Relaxed point defects in CsAlSe2 (C2/c)

Each is one defect in a periodic cell, named by the atoms that it adds and removes. Nearby atoms may have rearranged, and its site needn't be the most stable one. Unless it was free, the lattice is the bulk crystal's, which may come from another functional.

One Se vacancy (Al16Cs16Se31, charge +2), relaxed in r2SCAN+rVV10:
63
Lattice="11.013 0 -0.0022 0 11.0131 0 -2.7504 0 16.5411" pbc="T T T"
Se 10.275 2.008 1.324
Se 4.89 7.633 1.328
Se 7.574 10.325 1.39
Cs 4.932 1.943 1.605
Cs 7.579 4.823 1.602
Cs 10.203 7.686 1.603
Cs 2.071 10.33 1.604
Al 8.916 0.654 2.848
Al 6.238 8.988 2.857
Al 0.253 3.001 3.168
Al 3.89 6.638 3.161
Se 2.14 2.046 4.081
Se 7.514 2.08 4.126
Se 4.842 4.751 4.073
Se 10.309 4.889 4.073
Se 2.002 7.593 4.066
Se 7.635 7.561 4.14
Se -0.672 10.267 4.133
Se 4.808 10.387 4.136
Al 0.681 0.675 5.469
Al 8.937 3.432 5.461
Al 6.21 6.205 5.469
Al 3.453 8.961 5.464
Cs 2.065 4.824 6.619
Cs 7.572 10.332 6.645
Cs 4.83 2.057 6.654
Cs -0.68 7.569 6.653
Se -0.648 2.106 6.878
Se 7.578 4.818 6.867
Se 4.777 7.531 6.879
Se 2.069 10.323 6.869
Se 3.444 3.445 9.61
Se 8.955 8.947 9.615
Se 6.192 0.685 9.676
Se 0.7 6.202 9.662
Cs 0.688 0.688 9.987
Cs 8.944 3.436 9.987
Cs 6.198 6.191 9.985
Cs 3.446 8.951 9.992
Al 4.795 2.085 11.084
Al 2.09 4.805 11.079
Al -0.697 7.591 11.082
Al 7.592 10.302 11.084
Se 3.443 0.643 12.398
Se 8.939 0.73 12.407
Se 6.241 3.431 12.405
Se 0.639 3.459 12.395
Se -2.046 6.141 12.394
Se 3.439 6.245 12.404
Se 0.744 8.943 12.405
Se 6.153 8.948 12.4
Al 2.082 2.092 13.692
Al 4.798 4.796 13.703
Al 7.603 7.584 13.691
Al -0.707 10.3 13.705
Cs -2.072 3.43 14.734
Cs 6.181 0.67 14.77
Cs 0.698 6.2 14.766
Cs 3.462 8.963 14.757
Se 0.678 0.708 15.116
Se 6.217 6.182 15.115
Se 3.422 3.453 15.181
Se -2.05 8.925 15.181

One Se vacancy (Al16Cs16Se31, charge -2), relaxed in r2SCAN+rVV10:
63
Lattice="11.013 0 -0.0022 0 11.0131 0 -2.7504 0 16.5411" pbc="T T T"
Se 2.091 5.108 1.192
Se 4.878 7.653 1.306
Se 7.56 10.32 1.379
Se 10.465 1.878 1.477
Cs 4.594 2.256 1.725
Cs 7.749 4.668 1.775
Cs 10.386 7.437 1.754
Cs 2.043 10.331 1.773
Al 3.426 6.276 2.662
Al 9.02 0.616 2.845
Al 6.195 8.955 2.787
Al 1.046 2.658 3.389
Se 7.536 2.009 4.126
Se 4.771 4.825 4.066
Se 7.577 7.534 4.12
Se 2.055 7.594 4.14
Se 4.824 10.404 4.106
Se -0.48 4.583 4.196
Se 10.196 10.055 4.19
Al 0.378 0.892 5.259
Al 6.129 6.198 5.432
Al 3.415 9.024 5.443
Al 9.027 3.317 5.467
Cs 4.785 2.077 6.415
Cs 2.102 4.757 6.49
Cs -0.723 7.431 6.484
Cs 7.532 10.282 6.543
Se 2.038 10.507 6.746
Se 7.498 4.788 6.844
Se 4.793 7.616 6.903
Se -0.95 1.925 7.139
Se 3.463 3.46 9.613
Se 8.956 8.96 9.608
Se 6.184 0.716 9.671
Se 0.696 6.22 9.674
Cs 0.704 0.712 9.923
Cs 6.196 6.227 9.915
Cs 3.413 9.013 9.879
Cs 8.906 3.511 9.978
Al 4.813 2.111 11.1
Al 2.097 4.819 11.077
Al -0.708 7.613 11.091
Al 7.6 10.337 11.071
Se 3.46 0.667 12.411
Se 8.944 0.777 12.389
Se 0.647 3.478 12.399
Se 6.256 3.461 12.423
Se -2.054 6.17 12.417
Se 3.463 6.282 12.359
Se 0.743 8.99 12.376
Se 6.147 8.986 12.384
Al 2.094 2.118 13.71
Al 4.798 4.836 13.701
Al 7.596 7.631 13.706
Al -0.71 10.339 13.698
Cs 0.747 6.282 14.825
Cs 6.222 0.718 14.938
Cs 3.464 8.993 14.856
Cs -2.03 3.479 15.027
Se 0.703 0.704 15.103
Se 6.179 6.244 15.105
Se 3.448 3.483 15.173
Se -2.068 8.993 15.168

One Se vacancy (Al16Cs16Se31, charge +1, atomic moments summing to 0.2 μB), loosely relaxed in r2SCAN+rVV10:
63
Lattice="11.013 0 -0.0022 0 11.0131 0 -2.7504 0 16.5411" pbc="T T T"
Se 10.322 2.057 1.328
Se 4.835 7.585 1.331
Se 7.573 10.324 1.413
Cs 7.581 4.821 1.642
Cs 2.07 10.332 1.645
Cs 4.901 1.971 1.663
Cs 10.231 7.655 1.662
Al 8.963 0.699 2.835
Al 6.192 8.941 2.843
Al 0.547 3.293 2.935
Al 3.609 6.357 2.945
Se 2.155 2.068 4.116
Se 7.528 2.076 4.131
Se 4.822 4.731 4.107
Se -0.683 4.904 4.107
Se 1.982 7.576 4.099
Se 7.621 7.568 4.148
Se -0.679 10.277 4.141
Se 4.813 10.371 4.142
Al 0.681 0.71 5.444
Al 8.972 3.434 5.437
Al 6.177 6.202 5.445
Al 3.451 8.927 5.443
Cs 4.833 2.054 6.603
Cs 2.063 4.821 6.584
Cs -0.689 7.574 6.603
Cs 7.574 10.33 6.583
Se -0.657 2.099 6.895
Se 7.575 4.815 6.85
Se 4.787 7.54 6.895
Se 2.067 10.323 6.851
Se 3.448 3.443 9.625
Se 8.954 8.951 9.627
Se 6.196 0.687 9.691
Se 0.699 6.2 9.684
Cs 0.687 0.69 9.984
Cs 8.948 3.435 9.98
Cs 6.196 6.195 9.983
Cs 3.448 8.947 9.985
Al 4.798 2.084 11.101
Al 2.093 4.8 11.095
Al -0.699 7.594 11.096
Al 7.594 10.302 11.1
Se 3.436 0.635 12.399
Se -2.057 0.739 12.404
Se 0.634 3.438 12.386
Se 6.248 3.442 12.407
Se -2.061 6.141 12.392
Se 3.452 6.253 12.399
Se 6.144 8.935 12.394
Se 0.746 8.952 12.407
Al 2.085 2.091 13.7
Al 4.796 4.796 13.711
Al 7.597 7.587 13.701
Al -0.707 10.302 13.714
Cs 6.185 0.676 14.835
Cs -2.062 3.44 14.797
Cs 0.689 6.191 14.829
Cs 3.457 8.958 14.812
Se 0.686 0.703 15.117
Se 6.21 6.186 15.117
Se 3.428 3.448 15.187
Se -2.053 8.928 15.187

One Se vacancy (Al16Cs16Se31, charge -1, atomic moments summing to 0.3 μB), loosely relaxed in r2SCAN+rVV10:
63
Lattice="11.013 0 -0.0022 0 11.0131 0 -2.7504 0 16.5411" pbc="T T T"
Se 4.835 7.568 1.343
Se 10.401 1.943 1.41
Se 2.071 4.802 1.445
Se 7.55 10.31 1.368
Cs 4.706 2.154 1.725
Cs 7.667 4.743 1.732
Cs 10.391 7.453 1.732
Cs 2.036 10.34 1.719
Al 8.982 0.643 2.811
Al 3.426 6.196 2.763
Al 6.178 8.935 2.782
Al 0.879 2.855 3.213
Se 7.539 2.047 4.12
Se -0.537 4.693 4.148
Se 4.786 4.778 4.148
Se 2.044 7.594 4.139
Se 7.589 7.555 4.123
Se 10.278 10.176 4.141
Se 4.828 10.41 4.081
Al 0.534 0.976 5.167
Al 3.43 9.032 5.417
Al 9 3.4 5.451
Al 6.142 6.223 5.455
Cs 4.835 2.071 6.516
Cs 2.06 4.772 6.546
Cs -0.689 7.522 6.504
Cs 7.59 10.332 6.544
Se 2.069 10.58 6.677
Se 7.553 4.833 6.856
Se 4.799 7.65 6.9
Se -0.789 2.031 7.003
Se 3.458 3.458 9.62
Se 8.958 8.952 9.614
Se 6.198 0.709 9.671
Se 0.693 6.212 9.669
Cs 0.692 0.699 9.915
Cs 6.189 6.219 9.935
Cs 3.407 9.011 9.894
Cs 8.926 3.478 9.963
Al 4.811 2.101 11.1
Al 2.087 4.813 11.089
Al -0.705 7.598 11.098
Al 7.599 10.322 11.082
Se 3.452 0.651 12.403
Se 8.947 0.755 12.402
Se 0.638 3.458 12.399
Se 6.253 3.451 12.422
Se -2.059 6.153 12.414
Se 3.436 6.266 12.399
Se 0.742 8.951 12.409
Se 6.143 8.97 12.388
Al 2.087 2.098 13.709
Al 4.793 4.816 13.713
Al 7.588 7.609 13.707
Al -0.708 10.316 13.712
Cs 6.203 0.692 14.899
Cs 0.673 6.183 14.915
Cs 3.44 8.955 14.855
Cs -2.052 3.453 14.966
Se 0.695 0.697 15.119
Se 6.187 6.217 15.118
Se 3.441 3.453 15.184
Se -2.073 8.965 15.182

One Cs vacancy (Al16Cs15Se32, charge -1), relaxed in r2SCAN+rVV10:
63
Lattice="11.013 0 -0.0022 0 11.0131 0 -2.7504 0 16.5411" pbc="T T T"
Se 10.336 2.069 1.362
Se 2.002 4.874 1.424
Se 4.824 7.568 1.366
Se 7.644 10.261 1.435
Cs 7.383 4.625 1.692
Cs 10.325 7.565 1.708
Cs 2.282 10.538 1.675
Al 8.989 0.694 2.835
Al 0.668 3.438 2.842
Al 3.446 6.216 2.831
Al 6.2 8.918 2.836
Se 7.514 2.013 4.149
Se 10.284 4.86 4.143
Se 2.032 7.622 4.133
Se -0.637 10.278 4.142
Se 2.132 2.114 4.162
Se 4.775 4.759 4.156
Se 7.618 7.529 4.151
Se 4.876 10.383 4.155
Al 0.693 0.739 5.443
Al 8.95 3.385 5.438
Al 6.152 6.187 5.448
Al 3.496 8.953 5.442
Cs 4.826 2.063 6.495
Cs 2.051 4.837 6.543
Cs -0.68 7.571 6.527
Cs 7.592 10.31 6.539
Se -0.687 2.063 6.938
Se 7.558 4.786 6.868
Se 4.823 7.573 6.933
Se 2.091 10.349 6.866
Se 3.455 3.448 9.603
Se 8.946 8.932 9.622
Se 6.198 0.684 9.658
Se 0.682 6.2 9.662
Cs 0.693 0.678 9.965
Cs 8.942 3.446 9.962
Cs 6.207 6.19 9.972
Cs 3.441 8.954 9.966
Al 4.81 2.086 11.076
Al 2.091 4.807 11.071
Al -0.707 7.58 11.098
Al 7.584 10.301 11.085
Se 3.449 0.631 12.364
Se 8.945 0.736 12.379
Se 0.637 3.442 12.355
Se 6.258 3.446 12.38
Se 8.944 6.14 12.405
Se 3.454 6.253 12.374
Se 0.742 8.94 12.392
Se 6.144 8.941 12.396
Al 2.088 2.085 13.672
Al 4.789 4.786 13.698
Al 7.597 7.598 13.726
Al -0.702 10.31 13.701
Cs 6.17 0.701 14.885
Cs -2.029 3.428 14.882
Cs 0.707 6.163 14.891
Cs 3.434 8.98 14.874
Se 0.698 0.699 15.069
Se 3.428 3.431 15.139
Se 6.188 6.189 15.109
Se -2.053 8.961 15.19

One Al vacancy (Al15Cs16Se32, charge -3), relaxed in r2SCAN+rVV10:
63
Lattice="11.013 0 -0.0022 0 11.0131 0 -2.7504 0 16.5411" pbc="T T T"
Se 10.332 2.07 1.371
Se 2.05 4.833 1.437
Se 4.822 7.575 1.373
Se 7.586 10.309 1.436
Cs 4.797 2.048 1.45
Cs 10.301 7.548 1.637
Cs 7.62 4.867 1.656
Cs 2.009 10.271 1.661
Al 8.967 0.721 2.825
Al 0.677 3.415 2.836
Al 3.472 6.213 2.829
Al 6.166 8.936 2.833
Se 2.13 2.053 4.137
Se 7.514 2.082 4.127
Se 4.833 4.759 4.133
Se 4.804 10.391 4.131
Se -0.671 4.863 4.165
Se 2.02 7.561 4.156
Se 7.618 7.588 4.158
Se 10.317 10.285 4.152
Al 6.173 6.214 5.448
Al 3.463 8.938 5.449
Al 0.675 0.715 5.456
Al 8.971 3.414 5.452
Cs 4.828 2.061 6.617
Cs 2.069 4.819 6.632
Cs -0.679 7.583 6.608
Cs 7.576 10.34 6.607
Se -0.686 2.062 6.929
Se 7.578 4.823 6.854
Se 4.822 7.58 6.917
Se 2.066 10.328 6.863
Se 6.313 0.76 9.595
Se 3.518 3.509 9.558
Se 0.756 6.316 9.595
Se 8.942 8.939 9.584
Cs 8.969 3.444 10.049
Cs 6.174 6.165 10.019
Cs 3.437 8.975 10.05
Cs 0.764 0.759 10.192
Al 4.766 2.033 11.098
Al 2.037 4.763 11.091
Al -0.7 7.578 11.067
Al 7.579 10.312 11.06
Se 3.477 0.603 12.291
Se 0.606 3.474 12.283
Se 8.919 0.658 12.442
Se 6.222 3.466 12.378
Se 8.949 6.141 12.365
Se 3.47 6.216 12.374
Se 0.659 8.917 12.449
Se 6.143 8.945 12.358
Al 7.573 7.573 13.673
Al 4.755 4.751 13.802
Al -0.737 10.276 13.874
Cs -1.89 3.313 14.72
Cs 3.318 9.118 14.72
Cs 6.004 0.823 14.757
Cs 0.828 5.997 14.756
Se 6.221 6.223 15.099
Se -2.16 8.859 15.214
Se 0.54 0.537 15.3
Se 3.556 3.555 15.362

One Al vacancy (Al15Cs16Se32, charge -2, atomic moments summing to 0.6 μB), relaxed in r2SCAN+rVV10:
63
Lattice="11.013 0 -0.0022 0 11.0131 0 -2.7504 0 16.5411" pbc="T T T"
Se 10.33 2.061 1.358
Se 2.053 4.826 1.423
Se 4.824 7.57 1.36
Se 7.585 10.304 1.421
Cs 4.803 2.052 1.49
Cs 7.611 4.868 1.681
Cs 10.306 7.556 1.664
Cs 2.017 10.281 1.67
Al 8.965 0.712 2.818
Al 0.673 3.413 2.824
Al 3.47 6.211 2.821
Al 6.17 8.929 2.826
Se 2.121 2.054 4.135
Se 7.513 2.076 4.119
Se 4.828 4.766 4.139
Se 2.021 7.562 4.145
Se 4.806 10.381 4.125
Se -0.678 4.861 4.151
Se 7.61 7.59 4.175
Se 10.307 10.279 4.158
Al 0.671 0.71 5.449
Al 8.957 3.422 5.441
Al 3.464 8.932 5.443
Al 6.167 6.212 5.468
Cs 4.835 2.052 6.562
Cs 2.055 4.828 6.579
Cs -0.684 7.564 6.6
Cs 7.558 10.337 6.6
Se -0.696 2.069 6.916
Se 7.579 4.814 6.873
Se 4.808 7.583 6.933
Se 2.066 10.321 6.862
Se 3.624 3.613 9.463
Se 8.902 8.896 9.624
Se 6.215 0.712 9.663
Se 0.709 6.215 9.663
Cs 0.573 0.559 9.962
Cs 6.217 6.204 10.009
Cs 9.031 3.44 10.08
Cs 3.435 9.035 10.078
Al 4.766 2.162 11.047
Al 2.167 4.761 11.039
Al -0.707 7.56 11.106
Al 7.563 10.304 11.1
Se 0.966 3.17 12.244
Se 3.175 0.961 12.251
Se 8.924 0.668 12.438
Se 6.246 3.477 12.387
Se -2.055 6.12 12.416
Se 3.481 6.24 12.38
Se 0.671 8.919 12.445
Se 6.121 8.956 12.406
Al 7.57 7.572 13.726
Al 4.769 4.768 13.815
Al -0.727 10.285 13.872
Cs 5.971 0.854 14.784
Cs -1.847 3.28 14.769
Cs 0.859 5.966 14.783
Cs 3.286 9.16 14.769
Se 6.218 6.222 15.125
Se -2.144 8.876 15.217
Se 0.56 0.557 15.275
Se 3.559 3.555 15.348

One interstitial Se atom (Al16Cs16Se33, charge -2), loosely relaxed in r2SCAN+rVV10:
65
Lattice="11.013 0 -0.0022 0 11.0131 0 -2.7504 0 16.5411" pbc="T T T"
Se 5.198 10.497 0.555
Se 10.443 2.08 1.432
Se 4.938 7.158 1.362
Se 2.058 4.823 1.529
Se 8.359 9.964 1.52
Cs 2.029 10.337 1.721
Cs 4.712 2.42 1.802
Cs 7.639 4.809 1.773
Cs 10.543 7.411 1.82
Al 6.071 9.193 2.346
Al 9.196 0.62 2.904
Al 0.708 3.424 2.929
Al 3.556 6.139 2.938
Se 7.534 7.675 4.046
Se 7.636 1.987 4.135
Se -0.663 4.858 4.233
Se 2.131 7.569 4.233
Se 4.867 10.403 4.152
Se 2.159 2.129 4.288
Se 4.841 4.738 4.379
Se -0.517 10.289 4.374
Al 8.994 3.387 5.495
Al 6.254 6.309 5.45
Al 3.592 8.976 5.489
Al 0.78 0.748 5.631
Cs -0.737 7.556 6.507
Cs 7.568 10.289 6.497
Cs 4.895 2.027 6.555
Cs 2.09 4.883 6.625
Se 7.623 4.83 6.88
Se -0.651 2.116 7.041
Se 4.905 7.617 7.012
Se 2.208 10.355 6.988
Se 3.399 3.415 9.594
Se 8.926 8.975 9.591
Se 6.084 0.67 9.658
Se 0.666 6.289 9.653
Cs 0.646 0.69 10.023
Cs 8.882 3.458 9.986
Cs 6.195 6.173 9.973
Cs 3.409 8.97 10.017
Al 2.041 4.822 11.019
Al 7.523 10.314 11.043
Al 4.711 2.056 11.109
Al -0.729 7.657 11.098
Se 0.575 3.525 12.322
Se 3.432 6.234 12.307
Se 3.333 0.657 12.447
Se 8.804 0.77 12.35
Se 6.176 3.417 12.387
Se 8.925 6.178 12.365
Se 6.116 8.937 12.356
Se 0.681 9.018 12.441
Al 1.959 2.158 13.705
Al 4.744 4.8 13.683
Al 7.572 7.618 13.694
Al -0.823 10.398 13.699
Cs -2.189 3.501 14.843
Cs 3.61 8.654 14.763
Cs 0.596 6.264 14.892
Se 0.32 1.018 15.002
Cs 5.883 0.739 15.06
Se 6.218 6.145 15.082
Se 3.331 3.54 15.158
Se -2.142 8.994 15.169

One interstitial Se atom (Al16Cs16Se33, charge -1, atomic moments summing to 0.6 μB), relaxed in r2SCAN+rVV10:
65
Lattice="11.013 0 -0.0022 0 11.0131 0 -2.7504 0 16.5411" pbc="T T T"
Se 5.711 10.722 0.653
Se 10.441 2.101 1.404
Se 4.79 7.402 1.359
Se 2.004 4.897 1.517
Se 8.296 10.001 1.55
Cs 7.581 4.864 1.724
Cs 2.201 10.324 1.694
Cs 4.593 2.528 1.795
Cs 10.516 7.458 1.787
Al 6.093 9.132 2.539
Al 9.183 0.716 2.909
Al 0.678 3.461 2.919
Al 3.483 6.22 2.93
Se 7.584 2.037 4.096
Se 7.525 7.677 4.05
Se -0.697 4.897 4.212
Se 4.839 10.436 4.162
Se 2.14 2.154 4.259
Se 4.805 4.802 4.31
Se 2.072 7.61 4.256
Se -0.515 10.304 4.274
Al 8.966 3.413 5.466
Al 6.214 6.318 5.457
Al 3.553 8.994 5.507
Al 0.752 0.764 5.582
Cs -0.738 7.579 6.535
Cs 7.581 10.33 6.508
Cs 4.883 2.074 6.561
Cs 2.066 4.878 6.624
Se 7.596 4.851 6.857
Se -0.694 2.106 6.995
Se 4.89 7.64 7.001
Se 2.176 10.392 6.964
Se 3.386 3.373 9.608
Se 8.918 8.942 9.607
Se 6.123 0.652 9.658
Se 0.64 6.207 9.659
Cs 0.636 0.666 10.009
Cs 8.89 3.432 9.983
Cs 6.18 6.165 9.974
Cs 3.407 8.942 10.013
Al 2.023 4.761 11.042
Al 4.738 2.029 11.104
Al -0.743 7.596 11.096
Al 7.54 10.295 11.067
Se 3.42 6.183 12.311
Se 3.377 0.618 12.448
Se 8.843 0.739 12.386
Se 0.577 3.443 12.369
Se 6.189 3.387 12.403
Se 8.919 6.138 12.393
Se 6.122 8.92 12.376
Se 0.678 8.955 12.425
Al 2.007 2.094 13.721
Al 4.756 4.775 13.691
Al 7.565 7.584 13.712
Al -0.802 10.327 13.706
Cs 3.506 8.659 14.681
Cs -2.135 3.43 14.841
Cs 0.609 6.184 14.853
Cs 5.989 0.691 14.998
Se 0.477 0.821 15.073
Se 6.187 6.147 15.106
Se 3.364 3.486 15.169
Se -2.119 8.945 15.189

One interstitial Cs atom (Al16Cs17Se32, charge +1), loosely relaxed in r2SCAN+rVV10:
65
Lattice="11.013 0 -0.0022 0 11.0131 0 -2.7504 0 16.5411" pbc="T T T"
Cs 7.524 2.069 0.209
Se 10.613 1.819 1.439
Se 4.78 7.602 1.424
Se 2.012 4.856 1.487
Se 7.775 10.039 1.508
Cs 10.424 7.508 1.743
Cs 2.132 10.203 1.747
Cs 4.402 2.212 1.807
Cs 7.413 5.229 1.799
Al 9.123 0.532 2.922
Al 0.685 3.401 2.92
Al 3.433 6.234 2.903
Al 6.17 8.9 2.928
Se 7.553 2.013 3.943
Se 10.262 4.836 4.128
Se 4.796 4.774 4.192
Se 2.01 7.563 4.243
Se 4.828 10.404 4.173
Se 2.1 2.093 4.314
Se 7.606 7.587 4.288
Se -0.606 10.149 4.288
Al 8.914 3.357 5.398
Al 6.146 6.2 5.54
Al 3.48 8.943 5.503
Al 0.671 0.674 5.562
Cs 4.857 2.049 6.612
Cs 2.058 4.81 6.645
Cs -0.7 7.472 6.626
Cs 7.551 10.353 6.617
Se -0.79 2.02 6.931
Se 7.526 4.711 6.855
Se 2.109 10.325 6.943
Se 4.804 7.573 6.992
Se 8.969 8.924 9.58
Se 3.481 3.399 9.701
Se 0.688 6.195 9.661
Se 6.176 0.708 9.778
Cs 0.749 0.71 9.965
Cs 8.864 3.402 9.976
Cs 6.185 6.11 9.97
Cs 3.481 9.032 9.997
Al 2.072 4.809 11.078
Al -0.697 7.581 11.073
Al 7.634 10.262 11.052
Al 4.798 2.084 11.237
Se -1.968 0.699 12.325
Se 0.55 3.444 12.289
Se 8.951 6.098 12.348
Se 3.438 6.33 12.288
Se 6.186 8.848 12.323
Se 0.785 8.944 12.354
Se 3.476 0.706 12.658
Se 6.176 3.406 12.659
Al 1.957 2.197 13.717
Al 4.686 4.925 13.72
Al 7.618 7.518 13.682
Al -0.639 10.278 13.684
Cs 6.66 0.229 14.638
Cs 0.525 6.358 14.816
Cs -2.01 3.452 14.867
Cs 3.444 8.898 14.866
Se 0.66 0.713 15.148
Se 2.916 3.964 15.091
Se 6.172 6.222 15.15
Se -1.98 8.861 15.151

One interstitial Al atom (Al17Cs16Se32, charge +3), loosely relaxed in r2SCAN+rVV10:
65
Lattice="11.013 0 -0.0022 0 11.0131 0 -2.7504 0 16.5411" pbc="T T T"
Al 4.739 5.007 1.005
Se 2.28 4.751 1.312
Se 4.738 7.443 1.276
Se 10.586 1.823 1.353
Se 7.739 10.133 1.387
Cs 8.257 4.493 1.574
Cs 10.419 7.577 1.629
Cs 5.05 1.477 1.685
Cs 2.065 10.218 1.69
Al 9.12 0.542 2.832
Al 6.39 8.758 2.811
Al 0.855 3.139 2.884
Al 3.319 6.252 2.962
Se 4.999 4.618 3.577
Se 7.653 1.957 4.044
Se 7.818 7.327 3.974
Se -0.418 4.717 4.094
Se 4.928 10.094 4.084
Se 2.353 1.895 4.166
Se 1.903 7.508 4.226
Se -0.588 10.138 4.205
Al 6.35 6.007 5.234
Al 9.135 3.274 5.361
Al 0.818 0.573 5.47
Al 3.53 8.76 5.462
Cs 4.896 2.046 6.629
Cs 7.583 10.307 6.569
Se 7.633 4.631 6.698
Cs 2.011 4.7 6.708
Se 4.858 7.182 6.698
Cs -0.756 7.482 6.677
Se -0.575 1.954 6.884
Se 2.232 10.21 6.881
Se 8.83 9.053 9.617
Se 0.605 6.263 9.74
Se 6.028 0.833 9.822
Se 3.367 3.508 9.77
Cs 0.69 0.774 10.014
Cs 8.832 3.472 9.971
Cs 6.085 6.196 9.98
Cs 3.399 9.019 10.02
Al -0.833 7.7 11.086
Al 7.486 10.4 11.112
Al 1.982 4.887 11.169
Al 4.673 2.2 11.298
Se 8.785 6.23 12.349
Se 8.846 0.855 12.397
Se 6.02 9.046 12.402
Se 0.633 9.091 12.363
Se 0.484 3.59 12.493
Se 3.277 6.384 12.497
Se 3.338 0.847 12.742
Se 6.034 3.542 12.729
Al 7.488 7.708 13.679
Al -0.826 10.411 13.691
Al 1.767 2.191 13.85
Al 4.683 5.101 13.848
Cs 0.36 6.492 14.627
Cs -2.174 3.541 14.824
Cs 3.329 9.053 14.832
Cs 6.259 0.613 14.9
Se 0.461 0.784 15.234
Se 6.093 6.427 15.213
Se -2.15 9.031 15.157
Se 2.997 3.907 15.632

One interstitial Al atom (Al17Cs16Se32, charge +2, atomic moments summing to 0.5 μB), relaxed in r2SCAN+rVV10:
65
Lattice="11.013 0 -0.0022 0 11.0131 0 -2.7504 0 16.5411" pbc="T T T"
Al 4.791 4.888 1.057
Se 4.742 7.414 1.336
Se 10.517 1.874 1.352
Se 2.231 4.789 1.39
Se 7.712 10.144 1.419
Cs 8.13 4.522 1.61
Cs 5.051 1.543 1.679
Cs 10.381 7.567 1.651
Cs 2.053 10.246 1.672
Al 6.344 8.755 2.837
Al 9.086 0.576 2.851
Al 0.82 3.198 2.87
Al 3.337 6.258 3.036
Se 4.857 4.679 3.961
Se 2.3 1.91 4.145
Se 7.62 1.983 4.084
Se -0.472 4.748 4.109
Se 7.751 7.34 4.051
Se 4.901 10.145 4.084
Se 1.907 7.58 4.244
Se -0.62 10.165 4.212
Al 9.094 3.32 5.398
Al 6.258 6.077 5.382
Al 0.775 0.616 5.47
Al 3.517 8.828 5.498
Cs 4.885 2.043 6.604
Cs 7.571 10.3 6.579
Cs 2.068 4.747 6.657
Cs -0.748 7.493 6.661
Se 7.633 4.686 6.777
Se -0.592 1.999 6.902
Se 4.87 7.384 6.858
Se 2.189 10.272 6.893
Se 8.854 9.028 9.62
Se 3.384 3.493 9.702
Se 0.615 6.258 9.711
Se 6.081 0.787 9.76
Cs 0.678 0.751 10.005
Cs 8.854 3.459 9.982
Cs 6.116 6.192 9.996
Cs 3.41 9.01 10.004
Al 2.002 4.867 11.124
Al -0.806 7.677 11.085
Al 7.507 10.378 11.107
Al 4.705 2.164 11.212
Se 8.863 0.827 12.399
Se 0.51 3.536 12.415
Se 8.819 6.213 12.357
Se 3.328 6.357 12.423
Se 6.044 9.023 12.399
Se 0.652 9.06 12.371
Se 3.355 0.765 12.586
Se 6.104 3.511 12.59
Al 7.498 7.673 13.687
Al -0.804 10.388 13.698
Al 1.892 2.195 13.773
Al 4.673 4.974 13.774
Cs 0.434 6.424 14.644
Cs -2.143 3.511 14.814
Cs 3.35 9.016 14.816
Cs 6.205 0.656 14.878
Se 0.541 0.778 15.166
Se 6.093 6.337 15.158
Se -2.145 9.01 15.166
Se 3.135 3.734 15.347

Se in place of one Cs atom (Al16Cs15Se33, charge +1), relaxed in r2SCAN+rVV10:
64
Lattice="11.013 0 -0.0022 0 11.0131 0 -2.7504 0 16.5411" pbc="T T T"
Se 10.326 2.067 1.304
Se 4.836 7.559 1.319
Se 2.078 4.809 1.381
Se 7.565 10.315 1.379
Cs 7.579 4.836 1.688
Cs 10.312 7.555 1.703
Cs 2.064 10.304 1.736
Cs 4.83 2.074 1.754
Al 8.966 0.711 2.784
Al 0.665 3.42 2.792
Al 3.476 6.205 2.801
Al 6.181 8.916 2.808
Se 2.115 2.068 4.088
Se 7.522 2.073 4.084
Se 4.824 4.763 4.119
Se 10.326 4.872 4.09
Se 2.019 7.553 4.092
Se 7.628 7.573 4.124
Se 10.317 10.268 4.076
Se 4.831 10.364 4.106
Al 0.664 0.703 5.392
Al 8.992 3.4 5.404
Al 6.173 6.218 5.43
Al 3.449 8.929 5.407
Cs 4.804 2.032 6.486
Cs 2.033 4.794 6.491
Cs -0.657 7.586 6.489
Cs 7.592 10.353 6.493
Se 7.586 4.806 6.812
Se 2.052 10.325 6.791
Se -0.672 2.047 6.864
Se 4.808 7.578 6.892
Se 6.199 0.692 9.639
Se 3.481 3.477 9.55
Se 0.691 6.202 9.636
Se 8.934 8.929 9.552
Cs 9.061 3.328 9.828
Cs 3.301 9.091 9.813
Cs 6.208 6.199 9.928
Al 4.806 2.123 10.988
Al 2.126 4.808 10.983
Al -0.734 7.595 10.994
Al 7.597 10.275 10.989
Se 0.703 0.694 11.708
Se -1.95 0.714 12.326
Se 3.329 0.675 12.327
Se 0.674 3.33 12.314
Se 0.712 9.066 12.333
Se 6.222 3.37 12.414
Se -1.989 6.173 12.41
Se 3.377 6.227 12.405
Se 6.167 9.018 12.396
Al 4.789 4.793 13.686
Al 7.601 7.606 13.678
Al 2.076 2.086 13.858
Al -0.699 10.323 13.858
Cs 6.187 0.68 14.91
Cs -2.102 3.493 14.868
Cs 0.684 6.191 14.914
Cs 3.496 8.91 14.867
Se 6.199 6.2 15.066
Se 3.45 3.457 15.214
Se -2.074 8.94 15.208
Se 0.69 0.699 15.26
